Relaxed structures: P-3m1 Ta2C(01-11) on Fm-3m Ir2P(110)

6 cells of Ta2C(01-11) on 5 of Ir2P(110), with [2-1-10] along [1-11]; the film is strained by +2.9% and +0.5% in the plane and −0.9% along its normal. The learned potential PET-MAD placed the film on the substrate, for up to three pairs of terminations. DFT then relaxed up to 6 Å on each side of the interface, with the rest of the substrate held and the rest of the film rigid, and the same atoms of each slab alone.

The interface (30 C, 60 Ir, 30 P and 60 Ta atoms), relaxed in r2SCAN+rVV10:
180
Lattice="-7.822 5.531 0 -3.911 -11.0619 0 0 0 34.56" pbc="T T F"
P -5.863 -8.292 6.544
P -9.774 -2.761 6.544
P -5.863 -2.761 6.544
P -1.952 -2.761 6.544
P -5.863 2.77 6.544
Ir -3.908 -9.7 6.561
Ir -7.818 -6.889 6.562
Ir -3.907 -6.889 6.562
Ir -7.819 -4.169 6.561
Ir -3.908 -4.169 6.561
Ir -7.818 -1.358 6.562
Ir -3.907 -1.358 6.562
Ir -7.819 1.362 6.561
Ir -3.908 1.362 6.561
Ir -7.818 4.173 6.562
P -11.729 -5.528 8.446
P -7.818 -5.528 8.446
P -3.907 -5.528 8.446
P -7.818 0.003 8.446
P -3.907 0.003 8.446
Ir -5.863 -9.677 8.48
Ir -9.775 -6.914 8.482
Ir -5.864 -6.914 8.482
Ir -9.774 -4.146 8.48
Ir -5.863 -4.146 8.48
Ir -1.952 -4.146 8.48
Ir -9.775 -1.383 8.482
Ir -5.864 -1.383 8.482
Ir -1.953 -1.383 8.482
Ir -5.863 1.384 8.48
Ir -3.909 -9.68 10.416
P -5.864 -8.295 10.432
Ir -7.82 -6.913 10.416
Ir -3.909 -6.913 10.416
Ir -7.82 -4.149 10.416
Ir -3.909 -4.149 10.416
P -9.775 -2.764 10.432
P -5.864 -2.764 10.432
P -1.953 -2.764 10.432
Ir -7.82 -1.382 10.416
Ir -3.909 -1.382 10.416
Ir -7.82 1.382 10.416
Ir -3.909 1.382 10.416
P -5.864 2.767 10.432
Ir -7.82 4.149 10.416
Ir -9.834 -1.378 12.348
P -7.824 0.014 12.314
P -3.886 0.01 12.334
Ir -5.843 1.378 12.331
P -3.905 -11.041 12.407
Ir -5.858 -9.668 12.412
Ir -5.851 -6.921 12.41
P -7.832 -5.546 12.378
P -3.921 -5.535 12.376
Ir -9.79 -4.15 12.411
Ir -5.898 -4.183 12.358
Ir -1.939 -4.13 12.424
Ir -5.858 -1.393 12.351
Ir -1.891 -1.361 12.382
Ir -5.884 4.159 12.444
P -5.887 -2.822 14.236
Ir -7.885 -1.419 14.184
Ir -3.875 -1.42 14.237
Ir -3.979 -4.169 14.325
P -9.83 -2.781 14.338
P -1.928 -2.718 14.32
Ir -7.677 1.417 14.304
Ir -3.947 1.422 14.317
P -5.833 2.807 14.349
Ir -3.918 -9.717 14.449
P -5.824 -8.303 14.396
Ir -7.777 -6.914 14.398
Ir -3.892 -6.923 14.417
Ir -7.843 -4.129 14.375
Ir -7.841 4.144 14.528
P -7.802 -0.054 15.982
P -3.94 -0.06 16.036
Ir -1.938 -4.249 16.067
Ir -5.899 -1.413 16.069
P -7.79 -5.503 16.237
P -3.872 -5.486 16.323
Ir -9.685 -1.389 16.396
Ir -2.04 1.341 16.405
Ir -5.834 -6.881 16.451
Ir -9.745 -4.12 16.478
Ir -5.851 -4.06 16.478
Ir -2.171 -1.466 16.542
P -0.065 -0.078 16.481
Ir -5.767 1.235 16.507
Ir -5.778 3.99 16.526
Ta -2.676 -3.744 18.437
Ta -5.27 -2.023 18.434
Ta -7.846 -0.05 18.41
Ta -4.534 -9.294 18.471
Ta -7.312 -7.479 18.485
C -10.23 -3.492 18.534
C -5.077 -7.209 18.595
C -3.092 -1.672 18.58
C -5.697 0.231 18.585
Ta -9.839 -5.649 18.654
Ta -8.055 -3.245 18.699
C -8.322 2.047 18.711
Ta -2.901 -6.863 18.797
C -7.687 -5.4 18.815
Ta -5.511 -5.104 18.849
Ta -3.557 0.483 18.76
Ta -6.192 2.405 18.832
Ta -0.831 -1.37 18.855
Ta -5.179 -7.385 20.815
Ta -10.368 -3.646 20.8
Ta -3.209 -1.807 20.801
Ta -5.819 0.019 20.802
Ta -7.777 -5.514 20.9
C -8.187 -3.335 20.922
C -3.635 0.337 20.937
Ta -8.453 1.843 20.852
C -2.979 -7.027 20.968
C -5.595 -5.208 20.996
C -1.039 -1.515 20.987
C -6.254 2.168 20.991
Ta -5.998 -3.018 21.143
Ta -8.611 -1.187 21.134
Ta -1.441 0.662 21.146
Ta -3.405 -4.867 21.162
Ta -4.057 2.5 21.154
Ta -6.653 4.341 21.195
Ta -3.115 -7.229 23.14
Ta -5.723 -5.386 23.14
Ta -8.33 -3.542 23.14
Ta -1.16 -1.698 23.14
Ta -3.767 0.145 23.14
Ta -6.374 1.989 23.14
C -3.534 -5.069 23.323
C -6.141 -3.225 23.323
C -8.749 -1.381 23.323
C -1.579 0.462 23.323
C -4.186 2.306 23.323
C -6.793 4.15 23.323
Ta -5.907 -8.437 23.504
Ta -8.515 -6.593 23.504
Ta -11.122 -4.75 23.504
Ta -3.952 -2.906 23.504
Ta -6.559 -1.062 23.504
Ta -9.167 0.781 23.504
Ta -3.664 -5.257 25.493
Ta -6.272 -3.414 25.493
Ta -8.879 -1.57 25.493
Ta -1.709 0.274 25.493
Ta -4.316 2.117 25.493
Ta -6.924 3.961 25.493
C -6.042 -8.621 25.673
C -8.649 -6.778 25.673
C -11.256 -4.934 25.673
C -4.086 -3.09 25.673
C -6.694 -1.247 25.673
C -9.301 0.597 25.673
Ta -3.859 -8.302 25.783
Ta -6.466 -6.459 25.783
Ta -9.073 -4.615 25.783
Ta -1.903 -2.771 25.783
Ta -4.511 -0.928 25.783
Ta -7.118 0.916 25.783
Ta -6.106 -8.714 27.772
Ta -8.713 -6.87 27.772
Ta -11.321 -5.027 27.772
Ta -4.151 -3.183 27.772
Ta -6.758 -1.339 27.772
Ta -9.365 0.504 27.772
Ta -4.412 -6.324 28.024
Ta -7.019 -4.48 28.024
Ta -9.626 -2.637 28.024
Ta -2.456 -0.793 28.024
Ta -5.064 1.051 28.024
Ta -7.671 2.894 28.024
C -3.944 -8.423 28.072
C -6.551 -6.579 28.072
C -9.159 -4.736 28.072
C -1.988 -2.892 28.072
C -4.596 -1.048 28.072
C -7.203 0.795 28.072

The strained slab of P-3m1 Ta2C(01-11) alone (30 C and 60 Ta atoms), relaxed in r2SCAN+rVV10:
90
Lattice="-7.822 5.531 0 -3.911 -11.0619 0 0 0 23.04" pbc="T T F"
C -5.037 -7.152 6.717
C -7.645 -5.308 6.717
C -10.252 -3.465 6.717
C -3.082 -1.621 6.717
C -5.689 0.223 6.717
C -8.297 2.066 6.717
Ta -4.586 -9.276 6.799
Ta -7.193 -7.433 6.799
Ta -9.8 -5.589 6.799
Ta -2.63 -3.745 6.799
Ta -5.237 -1.902 6.799
Ta -7.845 -0.058 6.799
Ta -2.887 -6.88 7.058
Ta -5.495 -5.036 7.058
Ta -8.102 -3.192 7.058
Ta -0.932 -1.349 7.058
Ta -3.539 0.495 7.058
Ta -6.146 2.339 7.058
Ta -5.154 -7.33 9.027
Ta -7.761 -5.486 9.027
Ta -10.369 -3.642 9.027
Ta -3.199 -1.799 9.027
Ta -5.806 0.045 9.027
Ta -8.413 1.889 9.027
C -2.963 -7.003 9.181
C -5.571 -5.16 9.181
C -8.178 -3.316 9.181
C -1.008 -1.472 9.181
C -3.615 0.371 9.181
C -6.222 2.215 9.181
Ta -3.374 -4.828 9.367
Ta -5.981 -2.985 9.367
Ta -8.588 -1.141 9.367
Ta -1.418 0.703 9.367
Ta -4.026 2.546 9.367
Ta -6.633 4.39 9.367
Ta -3.099 -7.2 11.338
Ta -5.706 -5.356 11.338
Ta -8.314 -3.513 11.338
Ta -1.144 -1.669 11.338
Ta -3.751 0.175 11.338
Ta -6.358 2.018 11.338
C -3.518 -5.039 11.521
C -6.125 -3.196 11.521
C -8.733 -1.352 11.521
C -1.562 0.492 11.521
C -4.17 2.335 11.521
C -6.777 4.179 11.521
Ta -5.891 -8.408 11.703
Ta -8.498 -6.564 11.703
Ta -11.106 -4.72 11.703
Ta -3.936 -2.877 11.703
Ta -6.543 -1.033 11.703
Ta -9.15 0.811 11.703
Ta -3.648 -5.228 13.692
Ta -6.256 -3.384 13.692
Ta -8.863 -1.541 13.692
Ta -1.693 0.303 13.692
Ta -4.3 2.147 13.692
Ta -6.907 3.99 13.692
C -6.026 -8.592 13.871
C -8.633 -6.748 13.871
C -11.24 -4.905 13.871
C -4.07 -3.061 13.871
C -6.677 -1.217 13.871
C -9.285 0.626 13.871
Ta -3.842 -8.273 13.981
Ta -6.45 -6.429 13.981
Ta -9.057 -4.586 13.981
Ta -1.887 -2.742 13.981
Ta -4.494 -0.898 13.981
Ta -7.102 0.945 13.981
Ta -6.09 -8.685 15.97
Ta -8.697 -6.841 15.97
Ta -11.305 -4.997 15.97
Ta -4.134 -3.154 15.97
Ta -6.742 -1.31 15.97
Ta -9.349 0.533 15.97
Ta -4.396 -6.295 16.223
Ta -7.003 -4.451 16.223
Ta -9.61 -2.607 16.223
Ta -2.44 -0.764 16.223
Ta -5.047 1.08 16.223
Ta -7.655 2.924 16.223
C -3.928 -8.394 16.271
C -6.535 -6.55 16.271
C -9.142 -4.706 16.271
C -1.972 -2.863 16.271
C -4.58 -1.019 16.271
C -7.187 0.825 16.271
